Relaxed structures from a DFT study of a vacancy of Ge in Ge (Fd-3m); at the measured lattice

They can include metastable forms, forms that only their symmetry keeps from distorting, and reference structures, such as a clean host or a free molecule. Many lattices were held, and may come from another functional. Learned potentials proposed many of the starting structures, and made any amorphous part.

A supercell with the defect (215 Ge atoms), relaxed in r2SCAN:
215
Lattice="-16.9712 0.0001 0 -0.0001 16.9732 0 0 0 -16.9735" pbc="T T T"
Ge -16.272 0.708 -16.277
Ge -10.609 0.705 -16.273
Ge -4.944 0.698 -16.27
Ge -13.447 3.542 -16.273
Ge -7.782 3.532 -16.263
Ge -2.128 3.547 -16.277
Ge -16.275 6.375 -16.275
Ge -10.616 6.37 -16.27
Ge -4.957 6.358 -16.255
Ge -13.459 9.199 -16.287
Ge -7.768 9.187 -16.277
Ge -2.126 9.19 -16.287
Ge -16.263 12.024 -16.267
Ge -10.606 12.014 -16.277
Ge -4.941 12.012 -16.275
Ge -13.437 14.85 -16.275
Ge -7.773 14.841 -16.273
Ge -2.117 14.828 -16.288
Ge -12.026 2.125 -14.855
Ge -6.361 2.119 -14.851
Ge -0.716 2.13 -14.862
Ge -14.858 4.959 -14.854
Ge -9.196 4.954 -14.851
Ge -12.034 7.779 -14.861
Ge -0.714 7.79 -14.855
Ge -14.853 10.606 -14.852
Ge -9.185 10.6 -14.862
Ge -3.525 10.601 -14.855
Ge -12.02 13.431 -14.861
Ge -6.356 13.429 -14.854
Ge -0.709 13.434 -14.852
Ge -14.856 16.267 -14.861
Ge -9.19 16.262 -14.855
Ge -3.536 16.253 -14.861
Ge -3.537 4.95 -14.847
Ge -6.365 7.778 -14.846
Ge -13.439 0.71 -13.44
Ge -7.772 0.705 -13.435
Ge -2.114 0.708 -13.438
Ge -16.273 3.544 -13.439
Ge -10.609 3.543 -13.435
Ge -4.945 3.535 -13.427
Ge -13.446 6.377 -13.435
Ge -7.78 6.369 -13.427
Ge -2.124 6.37 -13.436
Ge -16.273 9.198 -13.431
Ge -10.607 9.201 -13.438
Ge -4.945 9.192 -13.436
Ge -13.433 12.023 -13.438
Ge -7.771 12.014 -13.439
Ge -2.117 12.014 -13.431
Ge -10.605 14.848 -13.44
Ge -4.938 14.841 -13.435
Ge -16.264 14.854 -13.437
Ge -14.856 2.129 -12.024
Ge -9.19 2.125 -12.02
Ge -3.536 2.128 -12.008
Ge -12.024 4.96 -12.021
Ge -6.361 4.954 -12.014
Ge -0.71 4.964 -12.015
Ge -14.855 7.791 -12.013
Ge -9.187 7.779 -12.008
Ge -3.524 7.791 -12.016
Ge -12.023 10.605 -12.019
Ge -6.351 10.606 -12.014
Ge -0.703 10.612 -12.006
Ge -14.85 13.437 -12.026
Ge -9.186 13.431 -12.024
Ge -3.524 13.432 -12.013
Ge -12.022 16.266 -12.024
Ge -6.355 16.264 -12.021
Ge -0.711 16.264 -12.019
Ge -16.264 0.71 -10.607
Ge -10.605 0.71 -10.606
Ge -4.939 0.704 -10.596
Ge -13.438 3.544 -10.606
Ge -7.773 3.542 -10.596
Ge -2.117 3.557 -10.585
Ge -16.27 6.379 -10.596
Ge -10.611 6.376 -10.596
Ge -4.939 6.376 -10.599
Ge -13.447 9.205 -10.596
Ge -7.758 9.198 -10.585
Ge -2.118 9.197 -10.587
Ge -16.257 12.03 -10.598
Ge -10.605 12.022 -10.607
Ge -4.936 12.017 -10.596
Ge -7.771 14.85 -10.606
Ge -2.11 14.84 -10.597
Ge -13.436 14.852 -10.607
Ge -12.021 2.129 -9.189
Ge -6.356 2.123 -9.185
Ge -0.71 2.125 -9.186
Ge -14.856 4.962 -9.189
Ge -9.192 4.959 -9.185
Ge -3.532 4.989 -9.157
Ge -12.032 7.789 -9.187
Ge -6.326 7.783 -9.157
Ge -0.687 7.809 -9.158
Ge -14.87 10.602 -9.176
Ge -9.19 10.606 -9.187
Ge -3.507 10.629 -9.158
Ge -12.019 13.436 -9.192
Ge -6.353 13.432 -9.19
Ge -0.713 13.417 -9.176
Ge -14.851 16.269 -9.192
Ge -9.186 16.267 -9.189
Ge -3.526 16.255 -9.187
Ge -13.435 0.709 -7.779
Ge -7.771 0.708 -7.77
Ge -2.117 0.701 -7.769
Ge -16.266 3.544 -7.776
Ge -10.607 3.544 -7.77
Ge -4.94 3.547 -7.768
Ge -13.452 6.378 -7.771
Ge -7.768 6.374 -7.768
Ge -10.613 9.198 -7.769
Ge -13.448 12.028 -7.786
Ge -7.771 12.021 -7.777
Ge -16.259 14.839 -7.786
Ge -4.937 14.836 -7.771
Ge -10.606 14.852 -7.779
Ge -2.125 6.445 -7.715
Ge -4.87 9.19 -7.715
Ge -16.335 9.289 -7.71
Ge -2.027 11.952 -7.711
Ge -14.856 2.124 -6.363
Ge -9.184 2.131 -6.357
Ge -3.525 2.125 -6.358
Ge -12.031 4.964 -6.361
Ge -6.348 4.967 -6.358
Ge -0.708 4.972 -6.365
Ge -14.891 7.809 -6.383
Ge -9.19 7.79 -6.358
Ge -12.04 10.611 -6.369
Ge -6.343 10.607 -6.365
Ge -14.876 13.412 -6.358
Ge -9.19 13.431 -6.363
Ge -3.506 13.396 -6.383
Ge -0.704 16.247 -6.369
Ge -12.026 16.262 -6.362
Ge -6.351 16.256 -6.362
Ge -3.365 7.951 -6.141
Ge -1 10.317 -6.089
Ge -16.274 0.701 -4.955
Ge -10.607 0.707 -4.959
Ge -13.463 3.561 -4.954
Ge -4.905 6.41 -4.965
Ge -13.459 9.196 -4.953
Ge -16.342 11.945 -5.043
Ge -10.613 12.013 -4.955
Ge -13.45 14.837 -4.963
Ge -7.754 14.824 -4.954
Ge -2.119 14.829 -4.953
Ge -4.944 0.706 -4.948
Ge -7.767 3.548 -4.945
Ge -2.126 3.557 -4.946
Ge -10.609 6.371 -4.948
Ge -16.344 6.457 -4.945
Ge -7.757 9.189 -4.946
Ge -4.858 11.942 -4.945
Ge -0.955 7.962 -3.697
Ge -3.352 10.357 -3.7
Ge -14.891 10.625 -3.565
Ge -0.691 13.395 -3.565
Ge -12.036 2.13 -3.537
Ge -6.363 2.119 -3.536
Ge -0.714 2.125 -3.547
Ge -14.895 4.997 -3.542
Ge -9.196 4.952 -3.536
Ge -3.549 4.959 -3.522
Ge -12.03 7.79 -3.547
Ge -6.356 7.766 -3.522
Ge -9.189 10.602 -3.548
Ge -12.032 13.431 -3.547
Ge -6.318 13.391 -3.542
Ge -14.856 16.256 -3.547
Ge -9.184 16.252 -3.537
Ge -3.525 16.257 -3.547
Ge -2.109 6.405 -2.158
Ge -16.334 9.191 -2.198
Ge -4.909 9.206 -2.158
Ge -2.125 11.951 -2.199
Ge -13.446 0.704 -2.134
Ge -7.777 0.698 -2.128
Ge -2.124 0.706 -2.128
Ge -16.276 3.548 -2.131
Ge -10.616 3.537 -2.128
Ge -4.956 3.529 -2.117
Ge -13.448 6.377 -2.133
Ge -7.785 6.359 -2.117
Ge -10.608 9.192 -2.128
Ge -13.451 12.015 -2.137
Ge -7.767 12.011 -2.131
Ge -16.272 14.836 -2.137
Ge -10.61 14.841 -2.134
Ge -4.938 14.838 -2.133
Ge -14.858 2.123 -0.718
Ge -9.195 2.119 -0.712
Ge -3.536 2.119 -0.71
Ge -6.368 4.947 -0.703
Ge -12.032 4.955 -0.714
Ge -0.714 4.965 -0.721
Ge -14.889 7.784 -0.745
Ge -9.195 7.779 -0.711
Ge -3.552 7.764 -0.71
Ge -12.031 10.605 -0.722
Ge -6.349 10.601 -0.721
Ge -0.704 10.611 -0.724
Ge -14.856 13.432 -0.719
Ge -9.191 13.429 -0.718
Ge -3.531 13.397 -0.746
Ge -12.024 16.263 -0.718
Ge -6.36 16.255 -0.713
Ge -0.711 16.257 -0.722
